Relaxed structures: amorphous Ti57La31Al12 oxide

A learned potential made each cell by melting and quenching, and DFT then relaxed it at 0 K.

A cell of the glass, with its volume free (Al5La11O64Ti20), relaxed in r2SCAN+rVV10:
100
Lattice="10.8201 0 0 0 10.8201 0 0 0 10.8201" pbc="T T T"
Ti 4.56 1.463 0.01
O 6.141 2.542 0.129
O 0.638 3.262 0.204
O 10.091 5.578 0.174
Ti 8.356 6.074 0.16
La 7.661 9.572 0.155
O 5.329 10.562 0.192
Ti 9.786 1.944 0.45
Ti 6.108 4.321 0.758
Ti 4.27 7.63 0.799
Ti 2.18 2.717 0.95
O 0.157 0.638 0.962
O 4.976 5.896 0.995
O 8.738 7.592 1.246
O 7.651 5.014 1.605
O 3.208 9.416 1.564
La 1.064 6.028 1.703
O 5.683 8.528 1.677
O 4.371 1.273 1.92
O 2.694 4.327 1.98
O 9.418 2.488 2.12
Ti 4.885 10.181 2.115
O 0.784 8.598 2.238
O 8.963 10.103 2.302
O 5.325 3.714 2.381
O 3.309 7.002 2.548
O 1.823 2.062 2.648
Ti 9.404 8.327 2.794
O 6.393 0.314 2.898
Ti 4.296 5.356 2.868
Al 5.569 2.056 3.129
La 0.066 0.543 3.252
Ti 2.415 8.788 3.255
O 0.478 4.368 3.423
O 10.102 6.677 3.381
La 8.886 4.229 3.547
Ti 1.984 3.517 3.819
O 7.84 8.492 3.777
Al 7.767 10.342 3.775
O 5.703 5.814 3.906
O 4.361 9.345 3.869
O 6.989 2.67 4.166
O 2.006 10.238 4.169
O 3.273 4.862 4.418
O 8.948 0.649 4.526
O 4.37 2.16 4.473
O 10.318 9.015 4.556
O 1.801 7.362 4.841
La 5.984 7.904 4.908
Ti 10.749 7.367 5.118
O 1.431 2.666 5.371
O 6.77 10.336 5.363
La 4.027 0.225 5.571
Ti 7.795 1.643 5.648
O 9.832 5.668 5.597
La 5.33 3.965 5.742
O 8.877 3.08 5.983
Ti 2.833 6.401 6.228
O 4.612 6.554 6.335
O 6.269 1.869 6.658
O 7.332 5.162 6.77
O 2.134 0.238 6.918
Al 1.474 3.395 6.942
Ti 9.116 4.737 6.891
O 10.441 7.92 6.882
O 2.665 4.714 6.956
La 10.626 10.331 7.038
Al 7.053 10.002 7.147
O 8.459 0.45 7.175
O 7.728 8.306 7.187
O 5.17 9.448 7.232
O 2.223 7.311 7.641
O 10.769 3.833 7.664
O 2.391 2.638 8.246
O 5.155 3.846 8.158
Ti 9.152 7.705 8.277
La 6.035 6.426 8.424
O 9.484 5.798 8.513
Ti 2.377 0.772 8.642
La 7.263 2.025 8.901
Ti 3.573 4.056 8.913
O 6.767 10.362 8.892
O 0.64 0.465 9.001
O 4.517 1.011 8.955
Ti 4.841 9.857 9.046
O 3.962 5.847 9.209
Al 2.415 6.634 9.241
O 9.932 8.987 9.239
O 2.971 9.828 9.217
Ti 10.643 4.405 9.501
O 1.541 5.133 9.503
O 7.812 7.422 9.729
O 9.278 3.159 9.773
O 4.996 8.178 9.953
O 6.998 4.992 10.051
O 8.453 0.88 10.642
O 3.756 3.363 10.634
O 2.629 1.164 10.775
O 2.367 7.433 10.8
La 1.177 9.656 10.791

A cell of the glass, with its volume free (Al4La12O66Ti21), relaxed in r2SCAN+rVV10:
103
Lattice="11.1527 0 0 0 11.1527 0 0 0 11.1527" pbc="T T T"
La 4.27 1.976 0.079
Ti 5.348 4.997 0.135
Ti 2.368 5.679 0.113
O 6.551 6.365 0.191
O 0.638 5.003 0.33
O 9.137 5.377 0.369
O 8.706 1.613 0.52
O 3.567 4.284 0.544
Ti 1.636 0.131 0.785
Al 0.904 8.642 0.9
O 10.178 8.006 1.032
O 2.462 9.527 1.032
La 4.375 8.371 1.254
O 0.16 1.054 1.354
O 3.113 0.703 1.792
O 2.338 6.668 1.799
O 6.108 4.418 1.895
O 9.223 10.555 2.108
La 7.74 6.048 2.233
Ti 9.514 1.435 2.277
O 5.217 1.966 2.374
O 10.144 3.137 2.401
O 0.578 9.078 2.669
O 5.399 10.038 2.673
Ti 9.813 9.04 2.81
Al 4.509 0.401 2.899
O 5.664 7.448 3.104
O 7.837 1.74 3.167
Ti 6.513 3.031 3.155
O 8.137 8.208 3.186
Ti 1.86 6.014 3.434
O 1.279 4.187 3.515
Ti 6.503 8.936 3.796
O 10.144 1.133 4.031
O 3.506 5.329 3.983
O 0.112 6.693 3.963
Ti 0.023 2.925 4.068
O 7.618 4.552 4.233
O 4.15 0.658 4.543
La 3.331 3.073 4.503
O 2.443 7.615 4.458
Ti 0.948 8.68 4.561
O 10.109 9.365 4.598
O 7.162 10.643 4.697
O 1.374 1.849 4.767
O 5.707 2.948 4.783
Ti 8.512 0.67 4.891
O 1.629 10.161 5.25
O 10.468 3.613 5.512
O 6.081 8.375 5.537
La 4.362 6.729 5.556
Al 1.711 0.591 5.928
O 7.865 2.019 5.903
Ti 7.059 3.97 5.946
La 10.167 5.945 5.905
O 0.232 8.131 6.334
La 5.589 0.706 6.37
O 9.337 11.108 6.442
O 5.76 5.119 6.505
Ti 9.953 9.371 6.582
O 3.171 1.22 6.75
O 3.274 4.268 6.715
O 8.637 8.164 6.733
O 8.42 4.6 7.061
O 0.967 5.67 7.077
Al 6.941 8.528 7.08
O 0.653 0.788 7.359
O 5.985 2.833 7.516
La 9.678 2.186 7.602
O 6.378 10.045 7.696
Ti 4.72 4 7.936
O 3.709 7.45 7.865
Ti 1.783 4.345 8.047
O 6.502 7.313 8.263
La 1.369 7.681 8.43
O 10.608 9.535 8.406
Ti 3.035 0.949 8.549
O 0.399 3.384 8.642
O 2.265 10.319 8.596
O 4.681 0.553 8.913
O 3.388 2.943 8.89
Ti 0.539 10.914 8.942
O 7.758 0.744 9.068
O 5.285 5.255 9.23
Ti 4.894 7.316 9.189
La 7.928 5.511 9.291
O 10.141 6.576 9.336
O 2.241 5.488 9.359
O 10.474 0.969 9.612
O 8.71 3.25 9.579
Ti 6.224 10.398 9.583
O 4.923 8.983 10.044
O 7.487 9.303 10.162
Ti 7.473 1.989 10.325
O 2.065 1.071 10.394
O 6.148 3.378 10.625
O 1.196 7.389 10.814
La 9.247 10.42 10.831
O 4.053 6.622 10.867
O 0.451 10.025 10.901
O 6.183 0.59 11.001
La 10.734 2.981 10.95
Ti 10.547 6.436 11.065

A cell of the glass, with its volume free (Al4La10O63Ti21), relaxed in r2SCAN+rVV10:
98
Lattice="10.739 0 0 0 10.739 0 0 0 10.739" pbc="T T T"
O 3.886 2.764 0.164
O 0.079 7.147 0.244
O 5.147 8.117 0.305
O 7.122 10.137 0.428
Ti 9.971 3.371 0.464
O 1.23 1.815 0.69
O 1.049 4.433 0.858
O 9.038 4.914 0.9
O 2.785 6.648 0.94
Ti 6.91 8.226 0.948
Ti 4.381 1.173 0.997
Ti 1.168 10.685 1.104
La 4.712 4.933 1.158
O 9.019 8.628 1.208
Ti 3.314 8.483 1.287
O 3.085 10.561 1.326
O 6.826 6.368 1.391
O 5.885 1.166 1.997
O 9.64 2.674 2.097
Ti 10.556 7.847 2.113
O 1.423 8.785 2.061
La 8.393 0.186 2.292
O 6.282 3.762 2.544
O 0.242 0.364 2.559
O 6.633 8.895 2.582
O 3.743 2.494 2.655
O 4.179 8.272 2.767
La 1.21 2.688 3.135
O 10.622 6.375 3.162
La 8.259 4.756 3.284
Ti 5.364 2.396 3.417
O 4.856 5.916 3.475
Ti 5.794 7.489 3.629
O 9.82 8.879 3.564
O 7.731 7.089 3.847
O 2.282 4.831 4.099
O 7.834 0.202 4.433
O 10.507 4.06 4.544
La 0.928 10.077 4.646
O 5.142 1.002 4.678
Ti 0.679 5.532 4.716
O 7.475 2.808 4.782
Al 3.909 5.112 4.751
O 10.302 1.435 4.922
O 4.857 3.651 5.013
Ti 8.932 7.895 4.97
O 2.127 1.632 5.14
O 5.259 8.124 5.228
O 3.179 9.843 5.285
Al 3.618 0.824 5.515
Ti 8.657 1.512 5.496
O 7.053 5.406 5.511
Al 6.434 3.829 5.759
O 9.884 6.491 5.794
O 1.688 7.768 5.755
Al 3.502 8.126 5.865
O 3.751 6.264 6.098
O 10.243 8.965 6.088
La 6.179 10.142 6.113
O 7.786 8.318 6.315
O 1.141 5.359 6.621
O 8.312 0.248 6.864
La 0.801 2.813 6.983
Ti 0.483 7.18 7.024
O 9.108 2.735 7.117
O 4.196 0.783 7.182
O 3.165 3.912 7.242
O 0.353 0.29 7.504
O 6.48 3.748 7.497
La 6.964 6.427 7.467
O 3.686 8.638 7.555
Ti 9.642 9.962 7.552
Ti 2.979 5.566 7.766
O 10.294 8.173 8.389
Ti 8.07 3.144 8.517
O 6.052 9.163 8.543
La 2.397 10.398 8.499
La 4.73 2.606 8.635
O 4.661 6.409 8.629
O 1.575 6.642 8.624
O 6.912 1.51 8.69
O 2.315 1.95 8.809
O 8.424 5.007 8.816
Ti 4.527 8.142 9.159
O 8.669 9.927 9.214
O 0.334 3.526 9.352
Ti 6.715 10.622 9.511
O 2.84 4.762 9.717
O 7.914 7.388 9.972
O 3.019 8.792 10.045
O 4.915 0.486 10.083
Ti 9.586 8.535 10.095
O 8.754 2.542 10.173
Ti 1.901 3.088 10.178
O 6.29 4.491 10.244
Ti 7.724 5.544 10.54
O 0.27 9.925 10.495
Ti 1.524 5.974 10.573

A cell of the glass, with its volume free (Al4La12O64Ti20), relaxed in r2SCAN+rVV10:
100
Lattice="10.8427 0 0 0 10.8427 0 0 0 10.8427" pbc="T T T"
Al 1.717 1.353 0.045
O 4.782 10.806 0.134
La 7.857 5.064 0.198
O 4.34 5.308 0.409
La 7.215 9.034 0.398
O 2.615 2.861 0.591
O 1.695 5.56 0.603
O 6.819 2.816 0.894
Ti 1.588 7.401 0.923
O 8.722 7.14 1.006
O 9.287 1.245 1.215
O 5.287 7.798 1.293
Ti 0.054 4.629 1.618
O 1.425 0.824 1.696
Ti 10.435 10.633 1.83
O 0.489 8.79 1.917
Ti 4.786 0.07 1.964
Al 8.196 2.427 1.959
O 9.268 3.856 1.982
O 8.908 9.518 2.072
La 5.089 4.028 2.205
O 6.479 10.492 2.232
O 7.01 5.213 2.373
O 2.671 7.359 2.355
Ti 9.632 7.734 2.399
O 4.172 1.714 2.502
Al 2.311 2.279 2.524
O 0.077 6.235 2.466
O 0.93 3.451 2.698
O 3.762 9.706 2.782
Ti 4.428 7.775 2.927
O 4.663 6.065 3.512
O 10.399 0.191 3.565
O 7.858 1.964 3.608
O 3.255 3.642 3.656
O 8.49 7.656 3.778
La 1.774 9.801 4.133
O 2.264 1.433 4.212
La 2.101 5.769 4.156
O 5.75 8.408 4.231
La 7.738 10.058 4.162
La 6.988 6.035 4.393
Ti 3.969 2.172 4.632
O 5.624 0.993 4.792
La 10.537 2.368 4.754
O 0.41 7.829 4.832
O 3.217 7.922 4.795
O 5.682 3.591 4.879
Ti 7.076 2.392 5.293
O 0.28 4.734 5.303
O 8.313 3.775 5.585
Ti 4.633 8.518 5.745
O 8.669 0.914 5.837
O 0.515 0.129 5.94
O 3.698 10.29 5.915
O 8.953 9.018 6.153
O 2.742 4.905 6.288
Ti 10.406 7.581 6.335
O 3.83 2.144 6.425
O 8.853 6.466 6.419
O 5.256 6.96 6.518
Ti 5.257 0.393 6.613
O 6.162 9.649 6.562
Ti 9.766 10.569 6.698
O 0.878 2.663 6.82
Ti 1.075 4.501 6.908
Al 8.563 4.809 6.982
O 6.414 1.909 7.103
La 4.804 4.514 7.207
O 0.931 6.559 7.384
La 2.125 0.808 7.487
O 0.158 8.932 7.593
O 10.009 4.426 7.833
O 7.061 5.069 7.821
La 7.098 7.648 7.84
O 2.903 8.863 8.098
O 4.55 0.285 8.375
O 9.867 0.173 8.463
Ti 2.038 7.4 8.659
O 1.534 4.17 9
O 3.435 6.165 9.032
O 4.275 3.471 9.278
O 8.725 8.439 9.334
Ti 10.343 9.129 9.327
Ti 10.535 3.624 9.378
O 5.326 8.669 9.423
La 6.056 1.806 9.602
O 8.746 2.748 9.604
Ti 3.855 9.778 9.603
O 2.342 0.167 9.791
O 7.665 0.232 10.046
O 0.324 1.99 10.036
O 6.444 6.607 10.006
O 0.669 7.777 9.973
Ti 9.297 1.038 10.102
Ti 2.953 4.362 10.217
Ti 4.721 6.96 10.474
O 3.032 8.156 10.649
O 10.217 4.817 10.653
O 10.452 10.325 10.727

A cell of the glass, with its volume free (Al5La11O66Ti21), relaxed in r2SCAN+rVV10:
103
Lattice="10.9908 0 0 0 10.9908 0 0 0 10.9908" pbc="T T T"
O 7.271 1.358 0.021
O 10.159 0.028 0.131
O 3.723 9.38 0.088
O 0.622 4.785 0.205
Ti 8.87 4.973 0.176
O 8.416 8.796 0.434
Ti 2.124 8.58 0.699
Ti 4.245 6.407 0.907
O 5.708 7.592 0.943
O 8.892 3.499 1.125
O 0.551 7.319 1.228
Ti 9.701 7.72 1.179
O 3.221 4.764 1.289
Al 5.519 9.324 1.306
La 3.14 1.025 1.628
O 1.393 9.984 1.735
O 8.467 0.071 1.844
O 4.965 2.513 1.825
O 8.878 6.223 1.804
Ti 10.594 10.853 1.899
O 3.134 7.504 1.966
O 0.296 1.596 2.09
O 5.361 5.411 2.155
La 7.217 2.111 2.39
O 10.007 9.034 2.436
O 4.757 10.495 2.387
O 6.697 9.112 2.8
Ti 4.472 3.91 2.92
La 1.448 5.562 2.898
O 2.479 3.019 3.075
La 6.974 6.742 3.186
Ti 8.377 9.866 3.39
Ti 1.043 2.125 3.788
O 10.12 10.932 3.872
O 1.969 0.627 3.96
O 10.983 4.039 4.013
O 5.816 3.476 4.065
Ti 5.262 10.182 4.236
O 8.625 2.537 4.317
O 3.484 5.056 4.256
O 7.617 0.246 4.386
La 1.379 9.399 4.397
O 0.867 7.076 4.54
O 8.559 8.386 4.483
O 3.777 9.182 4.719
O 4.886 0.767 4.836
O 8.733 5.686 4.879
Ti 9.444 4.001 5.015
Al 9.306 0.924 5.173
O 6.075 6.401 5.375
O 10.958 1.796 5.488
O 6.29 9.326 5.72
Ti 3.529 4.431 5.976
La 6.328 2.031 6.083
Al 7.985 8.949 6.05
O 2.058 3.416 6.205
Ti 7.396 5.872 6.42
O 9.16 10.236 6.37
O 7.788 4.044 6.545
La 10.802 6.793 6.467
La 4.53 8.01 6.561
O 1.106 8.785 6.725
O 8.719 1.605 6.808
Al 0.508 2.874 6.778
O 10.267 4.147 6.776
O 4.641 3.377 6.933
O 3.405 5.917 7.026
O 8.321 7.487 7.057
O 6.441 5.898 8.038
Ti 9.436 0.085 8.052
Ti 8.746 3.168 8.11
O 5.601 0.78 8.343
O 0.739 2.335 8.387
Ti 1.561 9.392 8.422
O 0.134 10.616 8.392
O 3.041 8.065 8.455
O 5.521 8.982 8.515
O 2.973 10.643 8.507
La 3.043 2.167 8.555
O 0.947 6.371 8.562
O 6.998 3.165 8.765
Ti 2.998 6.254 8.868
O 9.136 1.625 9.135
O 8.374 10.026 9.109
O 2.636 4.454 9.245
Ti 5.957 4.723 9.41
O 9.419 4.213 9.493
Ti 4.567 10.206 9.482
La 7.165 7.841 9.639
Ti 5.933 1.778 9.826
O 4.7 6.085 9.929
O 4.876 3.334 9.957
O 1.021 8.663 10.108
Ti 0.565 6.505 10.327
O 9.698 6.75 10.401
O 4.416 0.868 10.488
La 10.762 2.355 10.638
O 7.146 5.319 10.676
O 2.487 6.704 10.712
O 6.298 9.961 10.824
O 2.126 2.396 10.887
Al 2.311 4.136 10.936
Ti 8.187 10.671 10.929

A cell of the glass, with its volume free (Al4La12O66Ti21), relaxed in r2SCAN+rVV10:
103
Lattice="10.9333 0 0 0 10.9333 0 0 0 10.9333" pbc="T T T"
O 4.342 10.108 0.008
Ti 2.59 2.735 0.116
O 1.108 6.649 0.126
O 10.605 9.902 0.177
O 6.708 2.585 0.357
O 4.152 1.706 0.543
O 1.128 3.913 0.544
Ti 1.025 8.528 0.506
Ti 8.486 1.867 0.636
O 9.445 3.318 0.563
O 1.612 1.185 0.726
O 6.269 7.751 0.744
Ti 2.304 5.478 0.986
O 3.695 6.688 1.048
Ti 8.17 6.997 1.089
Ti 3.043 0.03 1.183
O 8.289 9.078 1.42
O 5.645 4.867 1.474
O 6.357 0.27 1.577
O 2.186 9.382 1.677
O 9.5 5.945 1.791
O 10.824 8.233 1.946
O 3.242 3.839 1.989
O 9.165 1.187 2.108
Ti 6.475 9.447 2.076
Ti 5.102 6.778 2.182
La 5.278 2.475 2.617
La 10.622 3.561 2.579
O 3.68 0.445 2.734
O 1.466 5.582 2.687
O 7.13 6.674 2.733
O 4.909 8.61 2.672
La 9.954 10.17 3.182
Ti 10.927 6.969 3.281
O 8.238 3.872 3.404
O 4.165 6.132 3.711
Ti 2.82 4.446 3.786
Ti 8.416 5.714 3.825
O 7.009 9.847 3.793
O 1.598 2.969 3.985
O 9.239 7.603 3.968
La 3.067 9.526 4.185
O 1.129 0.106 4.345
O 6.921 1.608 4.261
O 10.305 5.354 4.272
O 1.034 7.861 4.372
O 10.046 1.939 4.457
Al 8.353 2.546 4.578
O 4.29 3.488 4.551
Al 6.258 0.139 4.927
Ti 0.861 1.716 5.086
O 4.52 0.172 5.164
O 2.446 5.274 5.381
O 7.608 5.883 5.394
O 4.973 8.094 5.397
O 9.42 10.095 5.409
Ti 3.948 6.68 5.592
La 7.491 8.293 5.616
O 8.475 3.146 6.213
Al 4.666 3.805 6.228
La 0.442 6.146 6.349
O 0.262 3.639 6.53
O 2.55 7.64 6.523
O 6.787 10.516 6.502
O 1.87 1.709 6.683
O 4.923 5.524 6.671
O 5.869 2.734 6.854
O 9.896 8.015 6.902
Ti 10.268 9.843 6.937
La 4.062 0.991 7.297
O 10.003 0.949 7.431
O 1.138 9.874 7.375
Ti 9.792 2.79 7.481
La 7.286 4.893 7.525
O 3.523 3.616 7.587
Ti 1.627 3.308 7.842
O 7.262 7.501 7.969
La 7.526 0.912 8.139
Ti 2.539 8.662 8.121
O 3.99 9.624 8.098
O 9.52 5.897 8.185
O 1.663 5.136 8.308
Al 8.978 7.63 8.434
O 9.223 9.601 8.603
O 8.5 3.229 8.745
Ti 3.643 5.233 8.768
O 3.519 7.064 8.898
O 0.14 2.929 8.951
O 5.477 1.212 9.124
O 2.44 2.066 9.327
O 5.538 5.116 9.33
La 0.544 0.495 9.485
La 5.556 8.145 9.497
O 1.741 9.129 9.796
O 6.957 10.15 10.084
O 9.043 0.736 10.226
La 10.294 5.009 10.156
O 8.996 7.746 10.276
O 3.282 4.493 10.383
Ti 8.829 9.682 10.545
Ti 5.542 0.503 10.757
O 7.78 5.547 10.812
Ti 6.366 4.423 10.887
